Relaxed point defects in BeZnGe2As4 (I-4)

Each is one defect in a periodic cell, named by the atoms that it adds and removes. Nearby atoms may have rearranged, and its site needn't be the most stable one. Unless it was free, the lattice is the bulk crystal's, which may come from another functional.

One interstitial Zn atom (As24Be6Ge12Zn7, charge +2), relaxed in r2SCAN:
49
Lattice="2.7655 -8.2966 -5.5246 2.7655 8.2966 -5.5246 8.2966 -2.7655 5.5246" pbc="T T T"
Zn 5.552 -2.752 -8.277
Ge 8.293 -0.01 -8.298
Zn 5.522 2.746 -8.279
As 4.131 -4.076 -6.833
As 6.977 -1.433 -6.844
As 4.055 1.477 -6.827
Be 2.774 -8.269 -5.517
Ge 5.543 -5.569 -5.53
Be 8.282 -2.723 -5.529
Ge 5.53 0.018 -5.53
Ge 11.042 -0.005 -5.514
Be 8.292 2.73 -5.54
Be 2.783 2.81 -5.513
As 6.999 -4.09 -4.251
As 4.056 -1.463 -4.252
As 4.08 -6.984 -4.191
As 9.594 -1.444 -4.173
As 6.977 1.459 -4.187
As 4.083 4.107 -4.186
As 12.568 -4.018 -4.148
Ge 5.451 -2.866 -2.878
Ge 11.064 -2.737 -2.755
Zn 8.284 0.011 -2.774
Ge 5.545 2.793 -2.771
Zn 8.199 -5.488 -2.721
Zn 2.868 -0.075 -2.704
As 9.782 -4.267 -1.367
As 6.762 -1.45 -1.365
As 9.717 -9.773 -1.29
As 6.829 -6.866 -1.321
As 4.209 -4.247 -1.323
As 1.311 -1.287 -1.317
As 4.258 1.321 -1.338
As 9.822 1.453 -1.344
As 6.823 4.272 -1.325
Zn 8.305 -0.011 -0.109
Be 11.074 -5.562 -0.037
Ge 8.262 -2.91 -0.024
Ge 2.777 -2.761 -0.018
Be 5.516 -0.032 -0.012
Ge 8.341 2.925 0.007
As 9.79 -6.872 1.29
As 6.793 -4.26 1.34
As 4.221 -1.316 1.326
As 9.723 -1.369 1.369
As 6.883 1.355 1.359
Ge 8.395 -5.476 2.659
Zn 5.528 -2.753 2.756
Ge 8.297 -0.01 2.88

One interstitial Ge atom (As24Be6Ge13Zn6, charge +2), loosely relaxed in r2SCAN:
49
Lattice="2.7655 -8.2966 -5.5246 2.7655 8.2966 -5.5246 8.2966 -2.7655 5.5246" pbc="T T T"
Zn 5.684 -2.656 -8.147
As 4.117 1.432 -6.886
As 4.042 -4.121 -6.808
As 7.056 -1.364 -6.769
Be 2.82 2.68 -5.605
Ge 5.557 -5.548 -5.502
Be 8.286 -2.744 -5.488
Ge 5.529 0.028 -5.49
Ge 11.024 0 -5.493
As 4.184 4.045 -4.25
As 4.078 -6.987 -4.196
As 6.997 -4.076 -4.194
As 12.497 -4.062 -4.214
As 4.078 -1.456 -4.204
As 9.596 -1.464 -4.157
As 7.012 1.465 -4.183
Ge 5.561 -8.271 -2.777
Zn 2.783 -5.517 -2.786
Zn 8.282 -5.527 -2.756
Ge 5.535 -2.77 -2.777
Ge 11.045 -2.778 -2.737
Zn 2.807 -0.031 -2.742
Zn 8.265 -0.038 -2.747
Ge 5.546 2.724 -2.735
As 9.731 1.356 -1.39
As 6.753 4.33 -1.395
As 6.846 -6.833 -1.315
As 4.226 -4.225 -1.341
As 9.735 -4.232 -1.326
As 1.304 -1.302 -1.341
As 6.82 -1.315 -1.317
As 4.219 1.303 -1.315
As 9.651 -9.837 -1.242
Ge 2.805 -2.717 -0.064
Ge 8.174 2.869 -0.105
Be 5.524 -5.524 -0.013
Be 11.045 -5.495 -0.002
Ge 8.261 -2.79 -0.034
Be 0.027 -0.008 0
Be 5.524 -0.007 -0.016
As 9.771 -6.857 1.299
As 6.833 -4.232 1.314
As 9.726 -1.391 1.349
As 4.228 -1.296 1.311
As 6.8 1.321 1.316
Ge 9.869 1.409 1.4
Ge 8.335 -5.518 2.707
Zn 5.53 -2.765 2.7
Ge 8.172 -0.117 2.841

One interstitial Ge atom (As24Be6Ge13Zn6, charge +1, atomic moments summing to 0.6 μB), loosely relaxed in r2SCAN:
49
Lattice="2.7655 -8.2966 -5.5246 2.7655 8.2966 -5.5246 8.2966 -2.7655 5.5246" pbc="T T T"
Zn 5.69 -2.626 -8.18
As 4.029 -4.111 -6.851
As 7.074 -1.378 -6.766
As 4.114 1.448 -6.848
Be 2.798 2.711 -5.575
Ge 5.548 -5.531 -5.514
Be 8.314 -2.758 -5.491
Ge 5.54 0.022 -5.488
Ge 11.029 -0.003 -5.492
Be 8.276 2.765 -5.529
As 4.082 -6.982 -4.198
As 7.006 -4.064 -4.206
As 12.542 -4.001 -4.203
As 4.069 -1.46 -4.214
As 9.598 -1.47 -4.158
As 7.014 1.46 -4.169
As 4.191 4.049 -4.234
Ge 5.571 -8.268 -2.778
Zn 2.779 -5.523 -2.775
Zn 8.264 -5.53 -2.759
Ge 5.535 -2.775 -2.79
Zn 2.778 -0.009 -2.778
Ge 11.073 -2.758 -2.736
Zn 8.267 -0.047 -2.741
Ge 5.554 2.723 -2.718
As 9.752 1.332 -1.397
As 6.786 4.281 -1.354
As 6.839 -6.827 -1.298
As 4.242 -4.226 -1.35
As 9.741 -4.233 -1.347
As 1.321 -1.297 -1.34
As 6.805 -1.321 -1.32
As 4.199 1.297 -1.328
As 9.671 -9.827 -1.247
Be 11.046 -5.5 -0.022
Ge 8.24 -2.817 -0.042
Ge 2.834 -2.716 -0.036
Be 0.052 0.019 -0.018
Be 5.479 -0.013 -0.035
Ge 8.197 2.817 -0.026
As 9.778 -6.852 1.298
As 6.815 -4.252 1.325
As 9.691 -1.38 1.311
As 4.263 -1.282 1.328
As 6.703 1.289 1.302
Ge 9.874 1.415 1.399
Ge 8.338 -5.52 2.72
Zn 5.523 -2.781 2.732
Ge 8.137 -0.095 2.791

As in place of one Be atom (As25Be5Ge12Zn6, charge +3), relaxed in r2SCAN:
48
Lattice="2.7655 -8.2966 -5.5246 2.7655 8.2966 -5.5246 8.2966 -2.7655 5.5246" pbc="T T T"
As 5.536 -0.003 -11.04
Zn 5.621 -2.816 -8.227
Ge 8.331 -0.064 -8.238
Zn 5.424 2.823 -8.223
As 4.061 -4.067 -6.839
As 6.978 -1.455 -6.805
As 4.07 1.452 -6.811
Ge 5.591 -5.482 -5.585
Be 8.276 2.744 -5.55
Be 8.294 -2.773 -5.521
Ge 5.524 0.004 -5.497
Ge 11.007 0.026 -5.466
Ge 5.586 5.475 -5.473
As 6.99 -4.068 -4.182
As 4.054 -1.464 -4.197
As 9.579 -1.462 -4.189
As 6.999 1.448 -4.204
As 4.071 4.063 -4.199
As 4.162 -6.85 -4.063
As 12.423 -4.206 -4.07
Zn 8.289 -5.523 -2.766
Ge 5.531 -2.745 -2.773
Zn 8.28 0.001 -2.765
Zn 2.821 0.095 -2.818
Ge 10.986 2.73 -2.826
Ge 5.549 2.759 -2.786
Zn 8.242 5.422 -2.83
Ge 11.02 -2.71 -2.718
As 9.634 -9.686 -1.452
As 1.43 -1.392 -1.45
As 6.848 -6.834 -1.33
As 4.234 -4.222 -1.348
As 9.735 -4.228 -1.331
As 6.838 -1.302 -1.329
As 4.248 1.313 -1.329
As 9.75 1.294 -1.334
As 6.817 4.222 -1.32
Ge 8.25 2.719 -0.068
Be 11.05 -5.509 -0.018
Ge 8.293 -2.753 -0.028
Be 5.548 0.004 -0.017
Be 11.061 0.016 -0.012
As 9.756 -6.828 1.304
As 6.831 -4.223 1.266
As 4.247 -1.295 1.322
As 9.759 -1.306 1.288
As 6.818 1.316 1.338
Ge 8.356 0.033 2.704

As in place of one Be atom (As25Be5Ge12Zn6, charge +1), loosely relaxed in r2SCAN:
48
Lattice="2.7655 -8.2966 -5.5246 2.7655 8.2966 -5.5246 8.2966 -2.7655 5.5246" pbc="T T T"
Ge 8.345 -0.044 -8.281
Zn 5.453 2.786 -8.25
Zn 5.616 -2.82 -8.218
As 4.074 -4.064 -6.833
As 7.017 -1.446 -6.837
As 4.057 1.456 -6.81
Ge 5.551 -5.514 -5.548
Be 8.298 -2.755 -5.52
Ge 5.549 0 -5.527
Be 8.292 2.747 -5.506
Ge 5.615 5.428 -5.532
As 6.991 -4.061 -4.203
As 4.088 -1.455 -4.228
As 9.595 -1.436 -4.199
As 6.995 1.447 -4.183
As 4.082 4.068 -4.203
As 4.13 -6.918 -4.104
As 12.361 -4.236 -3.976
Zn 2.86 0.088 -2.862
Zn 8.28 -5.516 -2.765
Ge 5.526 -2.771 -2.77
Ge 5.548 2.776 -2.767
Zn 8.26 5.511 -2.794
Ge 10.989 -2.726 -2.699
Zn 8.296 -0.002 -2.743
As 9.569 -9.537 -1.466
As 1.615 -1.496 -1.504
As 6.795 -6.791 -1.332
As 4.279 -4.301 -1.342
As 9.699 -4.207 -1.294
As 6.825 -1.31 -1.321
As 4.234 1.326 -1.329
As 9.76 1.318 -1.312
As 6.831 4.254 -1.32
As 11.034 5.445 -0.085
Ge 8.229 -8.221 -0.001
Be 11.049 -5.509 -0.019
Ge 8.249 -2.765 0.023
Be 5.515 -0.01 -0.027
Be 11.047 0.005 0.013
Ge 8.247 2.754 -0.025
As 9.757 -6.853 1.286
As 4.237 -1.33 1.28
As 9.717 -1.295 1.327
As 6.79 1.326 1.295
As 6.833 -4.234 1.361
Ge 8.318 -5.569 2.735
Ge 8.296 0.086 2.708

As in place of one Be atom (As25Be5Ge12Zn6, charge +2, atomic moments summing to 0.6 μB), relaxed in r2SCAN:
48
Lattice="2.7655 -8.2966 -5.5246 2.7655 8.2966 -5.5246 8.2966 -2.7655 5.5246" pbc="T T T"
Zn 5.617 -2.82 -8.224
Ge 8.342 -0.051 -8.245
Zn 5.446 2.8 -8.237
As 4.068 -4.066 -6.831
As 6.992 -1.451 -6.819
As 4.066 1.451 -6.814
Ge 5.58 -5.492 -5.561
Be 8.299 -2.761 -5.523
Ge 5.536 0.004 -5.508
Ge 11.011 0.048 -5.493
Be 8.28 2.749 -5.535
Ge 5.589 5.456 -5.498
As 7.001 -4.058 -4.192
As 4.074 -1.46 -4.21
As 9.591 -1.449 -4.196
As 6.998 1.451 -4.196
As 4.073 4.06 -4.201
As 4.173 -6.87 -4.067
As 12.393 -4.227 -4.032
Zn 8.287 -5.521 -2.765
Ge 5.531 -2.76 -2.771
Zn 8.285 -0.003 -2.76
Zn 2.834 0.081 -2.832
Ge 11.029 2.722 -2.814
Ge 5.547 2.764 -2.776
Zn 8.241 5.465 -2.824
Ge 11.008 -2.723 -2.712
As 9.586 -9.605 -1.481
As 1.502 -1.45 -1.473
As 6.832 -6.813 -1.322
As 4.247 -4.252 -1.343
As 9.718 -4.217 -1.313
As 6.832 -1.307 -1.326
As 4.238 1.317 -1.329
As 9.751 1.3 -1.327
As 6.825 4.237 -1.323
Ge 8.247 2.733 -0.051
Be 11.051 -5.507 -0.017
Ge 8.272 -2.759 -0.001
Be 5.53 -0.005 -0.022
Be 11.052 0.006 -0.002
As 11.057 5.51 -0.025
As 9.764 -6.843 1.297
As 6.83 -4.231 1.308
As 4.23 -1.308 1.299
As 9.74 -1.304 1.31
As 6.804 1.321 1.315
Ge 8.327 0.061 2.704

As in place of one Zn atom (As25Be6Ge12Zn5, charge +3), relaxed in r2SCAN:
48
Lattice="2.7655 -8.2966 -5.5246 2.7655 8.2966 -5.5246 8.2966 -2.7655 5.5246" pbc="T T T"
Zn 5.523 -2.757 -8.298
As 5.536 2.765 -8.272
Ge 8.342 -0.032 -8.218
As 4.077 -4.065 -6.866
As 6.987 -1.486 -6.853
As 4.032 1.404 -6.822
Ge 5.564 -5.459 -5.561
Be 2.837 -2.754 -5.541
Be 8.31 -2.783 -5.546
Be 13.751 -2.772 -5.542
Ge 11.053 -0.094 -5.547
Ge 5.606 -0.019 -5.505
Be 8.307 2.707 -5.511
Ge 5.455 5.554 -5.486
As 4.117 -7.008 -4.217
As 7.031 -4.089 -4.197
As 12.518 -4.108 -4.223
As 9.572 -1.472 -4.194
As 4.067 -1.423 -4.208
As 6.987 1.46 -4.17
As 4.055 4.068 -4.181
Zn 8.337 -5.538 -2.753
Ge 11.044 -2.818 -2.838
Ge 5.574 -2.728 -2.849
Zn 2.756 0.01 -2.766
Zn 8.279 -0.017 -2.758
Ge 5.514 2.767 -2.753
Zn 8.282 5.519 -2.767
Ge 11 2.783 -2.697
As 9.77 -9.759 -1.368
As 6.886 -6.833 -1.292
As 4.259 -4.161 -1.307
As 9.765 -4.215 -1.296
As 1.303 -1.279 -1.318
As 6.811 -1.322 -1.304
As 4.195 1.3 -1.32
As 9.709 1.295 -1.313
As 6.839 4.217 -1.333
Ge 8.304 -2.754 -0.009
Be 5.513 0.017 -0.006
Be 11.046 0.06 -0.003
Ge 8.262 2.756 -0.004
As 9.724 -6.816 1.314
As 6.843 -4.216 1.304
As 4.219 -1.304 1.306
As 9.772 -1.322 1.306
As 6.828 1.302 1.326
Ge 8.316 0.011 2.727

Be in place of one As atom (As23Be7Ge12Zn6, charge +1), loosely relaxed in r2SCAN:
48
Lattice="2.7655 -8.2966 -5.5246 2.7655 8.2966 -5.5246 8.2966 -2.7655 5.5246" pbc="T T T"
Zn 5.576 -2.754 -8.292
Ge 8.15 0.021 -8.225
Zn 5.464 2.783 -8.201
As 4.089 -4.023 -6.892
As 6.993 -1.505 -6.791
As 4.096 1.394 -6.828
Ge 5.446 -5.504 -5.512
Be 8.313 -2.799 -5.497
Ge 5.545 -0.045 -5.476
Ge 11.031 -0.021 -5.511
Be 8.303 2.744 -5.52
Be 2.78 2.765 -5.518
Ge 5.524 5.513 -5.505
As 6.989 -4.092 -4.207
As 12.505 -4.105 -4.185
As 4.059 -1.471 -4.174
As 9.597 -1.475 -4.179
As 6.995 1.446 -4.186
As 4.08 4.061 -4.194
Be 4.427 -6.798 -4.066
Zn 8.268 -5.546 -2.758
Ge 5.556 -2.765 -2.776
Ge 11.046 -2.785 -2.755
Zn 2.79 0.027 -2.764
Zn 8.284 -0.013 -2.754
Ge 11.071 2.743 -2.758
Zn 8.276 5.529 -2.76
Ge 5.529 2.751 -2.747
As 9.745 -9.692 -1.355
As 6.832 -6.869 -1.32
As 4.256 -4.23 -1.338
As 9.722 -4.229 -1.325
As 1.339 -1.317 -1.337
As 6.819 -1.297 -1.305
As 4.193 1.338 -1.301
As 9.767 1.281 -1.331
As 6.857 4.212 -1.314
Be 10.757 5.297 -0.248
Be 11.067 -5.522 -0.027
Ge 8.29 -2.751 -0.001
Be 5.487 0.013 0.003
Ge 8.289 2.723 -0.01
As 9.795 -6.886 1.272
As 6.844 -4.22 1.322
As 4.161 -1.269 1.345
As 9.766 -1.314 1.318
As 6.82 1.304 1.325
Ge 8.326 0.037 2.737

Be in place of one As atom (As23Be7Ge12Zn6, charge -1), loosely relaxed in r2SCAN:
48
Lattice="2.7655 -8.2966 -5.5246 2.7655 8.2966 -5.5246 8.2966 -2.7655 5.5246" pbc="T T T"
Zn 5.524 2.578 -8.413
Zn 5.55 -2.73 -8.295
As 4.119 -4.049 -6.851
As 7.02 -1.451 -6.84
As 4.094 1.406 -6.85
Be 2.786 -2.762 -5.544
Be 8.313 -2.756 -5.517
Ge 5.542 -0.043 -5.501
Be 2.777 2.77 -5.532
Ge 5.455 -5.578 -5.428
Be 13.742 -2.646 -5.447
Be 4.268 -7.137 -4.378
As 7.013 -4.072 -4.232
As 12.522 -4.064 -4.223
As 4.058 -1.462 -4.165
As 9.615 -1.45 -4.19
As 6.995 1.457 -4.207
As 4.077 4.084 -4.209
Ge 5.379 -8.136 -2.756
Zn 8.277 -5.529 -2.763
Ge 5.558 -2.791 -2.785
Ge 11.055 -2.796 -2.766
Zn 8.287 0 -2.76
Ge 5.535 2.771 -2.768
Zn 2.772 0.014 -2.719
As 9.73 -9.744 -1.37
As 4.216 -4.291 -1.409
As 6.855 -6.859 -1.308
As 9.736 -4.222 -1.312
As 6.823 -1.311 -1.311
As 9.754 1.312 -1.326
As 4.218 1.36 -1.31
As 6.853 4.236 -1.333
As 1.281 -1.228 -1.236
Ge 8.306 -8.296 -0.014
Be 5.55 -5.533 -0.02
Ge 2.758 -2.774 -0.032
Ge 8.298 -2.75 0.013
Be 5.492 0.009 -0.007
Ge 8.283 2.767 0.01
As 9.801 -6.868 1.305
As 6.835 -4.216 1.322
As 4.132 -1.258 1.311
As 9.77 -1.3 1.336
As 6.824 1.301 1.325
Zn 5.494 -2.728 2.721
Ge 8.332 -5.509 2.793
Ge 8.311 0.034 2.772

Be in place of one As atom (As23Be7Ge12Zn6, charge -3), loosely relaxed in r2SCAN:
48
Lattice="2.7655 -8.2966 -5.5246 2.7655 8.2966 -5.5246 8.2966 -2.7655 5.5246" pbc="T T T"
Zn 5.555 -2.773 -8.257
As 7.036 -1.442 -6.863
As 4.114 1.48 -6.872
As 4.102 -4.065 -6.806
Be 8.301 -2.758 -5.524
Ge 5.546 -0.014 -5.542
Be 2.783 2.773 -5.536
Be 13.749 -2.622 -5.409
Ge 5.369 -5.635 -5.35
Be 4.169 -7.081 -4.252
As 6.984 -4.076 -4.247
As 12.539 -4.065 -4.186
As 4.062 -1.439 -4.172
As 9.623 -1.448 -4.202
As 7.025 1.459 -4.229
As 4.094 4.083 -4.199
Zn 2.867 -5.764 -3.072
Ge 5.403 -8.213 -2.913
Zn 8.256 -5.525 -2.769
Ge 5.528 -2.816 -2.777
Zn 8.3 -0.004 -2.755
Ge 5.558 2.744 -2.767
Ge 11.073 -2.763 -2.75
Zn 2.783 0.031 -2.686
As 6.783 -6.875 -1.384
As 4.132 -4.302 -1.431
As 9.744 -9.759 -1.335
As 9.74 -4.22 -1.317
As 6.817 -1.321 -1.321
As 9.764 1.336 -1.326
As 4.227 1.387 -1.285
As 6.869 4.226 -1.329
As 1.255 -1.146 -1.182
Be 5.526 -5.52 -0.09
Ge 8.288 -8.25 -0.047
Be 11.056 -5.532 0.006
Ge 8.291 -2.758 0.011
Ge 2.787 -2.717 -0.016
Be 5.494 -0.016 -0.003
Ge 8.291 2.764 0.036
As 9.751 -6.851 1.337
As 6.834 -4.258 1.295
As 9.767 -1.297 1.339
As 6.818 1.29 1.335
As 4.229 -1.319 1.373
Zn 5.568 -2.778 2.729
Ge 8.363 -5.477 2.779
Ge 8.306 0.023 2.795

Be in place of one As atom (As23Be7Ge12Zn6, charge -2, atomic moments summing to 0.5 μB), relaxed in r2SCAN:
48
Lattice="2.7655 -8.2966 -5.5246 2.7655 8.2966 -5.5246 8.2966 -2.7655 5.5246" pbc="T T T"
Zn 5.553 -2.744 -8.281
As 7.03 -1.441 -6.858
As 4.098 1.445 -6.857
As 4.115 -4.053 -6.833
Be 2.773 -2.768 -5.529
Be 8.304 -2.751 -5.523
Ge 5.543 -0.028 -5.525
Be 2.776 2.77 -5.533
Ge 5.424 -5.603 -5.398
Be 13.747 -2.613 -5.412
Be 4.214 -7.074 -4.294
As 7.003 -4.072 -4.24
As 12.528 -4.056 -4.202
As 4.058 -1.449 -4.169
As 9.616 -1.443 -4.197
As 7.006 1.46 -4.219
As 4.083 4.086 -4.207
Zn 2.805 -5.803 -3.016
Ge 5.406 -8.184 -2.856
Zn 8.267 -5.528 -2.765
Ge 5.541 -2.805 -2.783
Ge 11.057 -2.777 -2.754
Zn 8.289 0.001 -2.759
Ge 5.544 2.761 -2.77
Zn 2.776 0.022 -2.697
As 4.163 -4.297 -1.43
As 9.733 -9.739 -1.342
As 6.817 -6.873 -1.35
As 9.738 -4.224 -1.313
As 6.822 -1.319 -1.317
As 9.756 1.326 -1.325
As 4.225 1.374 -1.296
As 6.857 4.232 -1.328
As 1.267 -1.199 -1.207
Be 5.532 -5.527 -0.06
Ge 8.294 -8.261 -0.022
Ge 2.78 -2.751 -0.021
Ge 8.295 -2.756 0.012
Be 5.497 -0.008 -0.004
Ge 8.286 2.77 0.024
As 9.783 -6.863 1.332
As 6.834 -4.237 1.309
As 4.202 -1.307 1.343
As 9.766 -1.302 1.342
As 6.824 1.297 1.332
Zn 5.54 -2.76 2.734
Ge 8.344 -5.496 2.783
Ge 8.31 0.03 2.786

Be in place of one Ge atom (As24Be7Ge11Zn6, charge -2), relaxed in r2SCAN:
48
Lattice="2.7655 -8.2966 -5.5246 2.7655 8.2966 -5.5246 8.2966 -2.7655 5.5246" pbc="T T T"
Be 5.534 -0.006 -11.038
Zn 5.602 -2.724 -8.219
Ge 8.259 -0.056 -8.241
Zn 5.476 2.728 -8.214
As 4.081 -4.073 -6.836
As 6.915 -1.358 -6.722
As 4.151 1.366 -6.72
Be 8.264 -2.747 -5.564
Be 2.803 2.755 -5.567
Ge 5.532 -5.554 -5.518
Be 2.783 -2.736 -5.492
Be 5.53 0 -5.541
Ge 11.05 -0.002 -5.503
Be 8.267 2.729 -5.496
Ge 5.536 5.515 -5.521
As 4.174 -1.381 -4.326
As 6.888 1.372 -4.325
As 4.066 -6.991 -4.164
As 6.982 -4.079 -4.199
As 12.526 -4.076 -4.163
As 9.594 -1.469 -4.183
As 4.064 4.081 -4.178
Zn 8.285 -5.533 -2.759
Ge 5.479 -2.734 -2.821
Zn 2.807 -0.07 -2.835
Zn 8.25 0.062 -2.828
Ge 5.578 2.72 -2.824
Zn 8.288 5.525 -2.759
Ge 11.101 -2.71 -2.714
As 6.835 -1.31 -1.355
As 4.214 1.302 -1.359
As 9.749 -9.751 -1.317
As 6.838 -6.854 -1.321
As 4.233 -4.22 -1.331
As 9.756 -4.222 -1.332
As 1.325 -1.303 -1.325
As 9.746 1.301 -1.333
As 6.826 4.208 -1.324
Ge 8.288 -2.764 -0.021
Be 5.524 -0.003 -0.024
Ge 8.31 2.776 0
As 9.771 -6.849 1.338
As 6.834 -4.226 1.319
As 4.219 -1.306 1.33
As 9.763 -1.317 1.312
As 6.838 1.309 1.324
Ge 8.3 -5.531 2.759
Ge 8.31 -0.006 2.756

Zn in place of one As atom (As23Be6Ge12Zn7, charge +1), loosely relaxed in r2SCAN:
48
Lattice="2.7655 -8.2966 -5.5246 2.7655 8.2966 -5.5246 8.2966 -2.7655 5.5246" pbc="T T T"
Zn 5.601 -2.729 -8.333
Ge 8.166 -0.041 -8.191
Zn 5.389 2.878 -8.131
As 4.088 -3.968 -6.94
As 6.995 -1.545 -6.757
As 4.096 1.381 -6.82
Ge 5.462 -5.454 -5.6
Be 8.329 -2.823 -5.478
Ge 5.561 -0.047 -5.473
Ge 11.03 -0.008 -5.505
Be 2.791 2.762 -5.528
Ge 5.55 5.535 -5.496
Zn 4.167 -6.991 -4.286
As 6.977 -4.104 -4.2
As 12.515 -4.087 -4.205
As 4.061 -1.459 -4.176
As 9.598 -1.471 -4.176
As 7.017 1.453 -4.2
As 4.099 4.068 -4.21
Zn 8.274 -5.547 -2.761
Ge 5.556 -2.755 -2.781
Ge 11.053 -2.783 -2.767
Zn 2.804 0.044 -2.766
Zn 8.288 -0.006 -2.755
Ge 5.558 2.765 -2.771
As 9.773 -9.661 -1.335
As 6.83 -6.87 -1.331
As 4.262 -4.207 -1.325
As 9.721 -4.215 -1.331
As 1.359 -1.294 -1.328
As 6.818 -1.284 -1.307
As 9.786 1.289 -1.34
As 4.219 1.365 -1.326
As 6.873 4.222 -1.32
Be 10.787 5.323 -0.241
Be 5.552 -5.544 -0.001
Be 11.079 -5.5 -0.047
Ge 8.299 -2.731 -0.007
Be 5.493 0.026 -0.005
Ge 8.304 2.726 -0.026
As 9.799 -6.858 1.264
As 6.861 -4.204 1.32
As 9.772 -1.298 1.32
As 6.822 1.319 1.309
As 4.182 -1.256 1.362
Ge 8.327 0.059 2.724
Ge 8.322 -5.532 2.763
Zn 5.546 -2.762 2.773

Zn in place of one As atom (As23Be6Ge12Zn7, charge -1), loosely relaxed in r2SCAN:
48
Lattice="2.7655 -8.2966 -5.5246 2.7655 8.2966 -5.5246 8.2966 -2.7655 5.5246" pbc="T T T"
Zn 5.546 -2.74 -8.302
Ge 8.134 0.122 -8.184
Zn 5.461 2.752 -8.185
As 4.098 -4.03 -6.863
As 7.008 -1.514 -6.789
As 4.078 1.365 -6.809
Be 2.786 -2.768 -5.529
Be 8.322 -2.792 -5.479
Ge 5.547 -0.077 -5.471
Ge 11.088 -0.043 -5.515
Be 2.759 2.739 -5.514
Be 8.327 2.737 -5.5
Ge 5.494 5.525 -5.518
Ge 5.452 -5.534 -5.428
Zn 3.999 -7.177 -4.378
As 7.024 -4.081 -4.189
As 12.492 -4.113 -4.236
As 9.622 -1.476 -4.17
As 6.994 1.432 -4.185
As 4.063 4.053 -4.196
As 4.049 -1.475 -4.135
Ge 5.56 -2.795 -2.76
Ge 11.057 -2.826 -2.76
Ge 5.52 2.739 -2.752
Zn 8.202 5.539 -2.816
Zn 8.261 -5.568 -2.728
Zn 2.761 0.012 -2.7
Zn 8.287 -0.029 -2.743
Ge 11.084 2.738 -2.742
As 9.683 -9.774 -1.408
As 6.863 -6.893 -1.251
As 4.247 -4.257 -1.315
As 9.729 -4.242 -1.297
As 1.262 -1.287 -1.279
As 6.81 -1.314 -1.284
As 9.745 1.28 -1.312
As 4.194 1.355 -1.28
As 6.839 4.198 -1.315
Be 10.859 5.485 -0.078
Ge 8.284 -2.77 0.025
Be 5.455 -0.017 0.017
Ge 8.247 2.713 0.029
As 9.806 -6.888 1.316
As 6.829 -4.234 1.348
As 4.084 -1.256 1.345
As 6.786 1.261 1.345
As 9.75 -1.318 1.352
Ge 8.294 0.018 2.785

Zn in place of one As atom (As23Be6Ge12Zn7, charge -3), relaxed in r2SCAN:
48
Lattice="2.7655 -8.2966 -5.5246 2.7655 8.2966 -5.5246 8.2966 -2.7655 5.5246" pbc="T T T"
Zn 5.576 -2.756 -8.272
As 4.102 -4.028 -6.833
As 7.061 -1.482 -6.824
As 4.105 1.451 -6.827
Be 13.646 -2.745 -5.572
Be 8.335 -2.778 -5.5
Be 2.781 -2.75 -5.523
Ge 5.573 -0.033 -5.524
Be 2.791 2.772 -5.522
Ge 5.414 -5.579 -5.394
Zn 3.954 -7.107 -4.269
As 7.021 -4.071 -4.225
As 12.54 -4.085 -4.215
As 9.646 -1.454 -4.192
As 4.072 -1.44 -4.166
As 7.05 1.449 -4.223
As 4.102 4.081 -4.203
Zn 2.759 -5.6 -2.888
Ge 5.442 -8.236 -2.835
Zn 8.268 -5.542 -2.754
Ge 5.544 -2.815 -2.777
Ge 11.097 -2.774 -2.757
Ge 5.573 2.741 -2.777
Zn 2.788 0.046 -2.703
Zn 8.325 -0.014 -2.743
As 9.716 -9.753 -1.379
As 4.167 -4.291 -1.404
As 6.806 -6.871 -1.345
As 9.757 -4.224 -1.324
As 6.823 -1.317 -1.318
As 1.248 -1.17 -1.251
As 9.781 1.329 -1.32
As 4.243 1.384 -1.298
As 6.881 4.216 -1.332
Be 5.543 -5.525 -0.077
Ge 8.311 -8.256 -0.031
Ge 8.297 -2.761 0.001
Ge 2.787 -2.702 -0.019
Be 5.495 -0.018 -0.002
Ge 8.281 2.737 0.036
As 9.746 -6.806 1.333
As 6.814 -4.242 1.279
As 9.764 -1.287 1.333
As 6.804 1.276 1.334
As 4.225 -1.295 1.361
Zn 5.536 -2.77 2.702
Ge 8.325 -5.471 2.751
Ge 8.307 0.029 2.79

Zn in place of one As atom (As23Be6Ge12Zn7, charge -2, atomic moments summing to 0.5 μB), relaxed in r2SCAN:
48
Lattice="2.7655 -8.2966 -5.5246 2.7655 8.2966 -5.5246 8.2966 -2.7655 5.5246" pbc="T T T"
Zn 5.572 -2.731 -8.291
Ge 8.178 0.102 -8.297
Zn 5.528 2.716 -8.322
As 4.11 -4.022 -6.861
As 7.047 -1.481 -6.814
As 4.097 1.429 -6.83
Be 8.337 -2.772 -5.497
Be 2.791 -2.749 -5.539
Ge 5.565 -0.037 -5.515
Be 2.781 2.768 -5.524
Ge 5.443 -5.553 -5.423
Zn 3.962 -7.113 -4.323
As 7.03 -4.067 -4.217
As 12.53 -4.087 -4.237
As 4.073 -1.444 -4.167
As 9.643 -1.449 -4.189
As 7.029 1.45 -4.213
As 4.089 4.083 -4.207
Zn 8.274 -5.543 -2.75
Ge 5.559 -2.792 -2.781
Ge 11.091 -2.784 -2.771
Ge 5.556 2.755 -2.776
Zn 2.787 0.031 -2.705
Zn 8.316 -0.005 -2.748
As 9.705 -9.751 -1.403
As 4.218 -4.255 -1.363
As 6.846 -6.88 -1.31
As 9.755 -4.218 -1.323
As 6.828 -1.307 -1.314
As 1.265 -1.234 -1.278
As 9.774 1.321 -1.324
As 4.228 1.381 -1.3
As 6.869 4.218 -1.331
Be 10.886 5.525 -0.078
Ge 8.33 -8.284 -0.013
Be 5.562 -5.534 -0.035
Ge 2.768 -2.732 -0.015
Ge 8.307 -2.748 0.001
Be 5.484 -0.01 -0.006
Ge 8.273 2.737 0.026
As 9.792 -6.838 1.321
As 6.836 -4.222 1.301
As 4.168 -1.276 1.339
As 9.77 -1.296 1.342
As 6.801 1.28 1.328
Ge 8.332 -5.51 2.748
Zn 5.496 -2.758 2.693
Ge 8.306 0.036 2.775
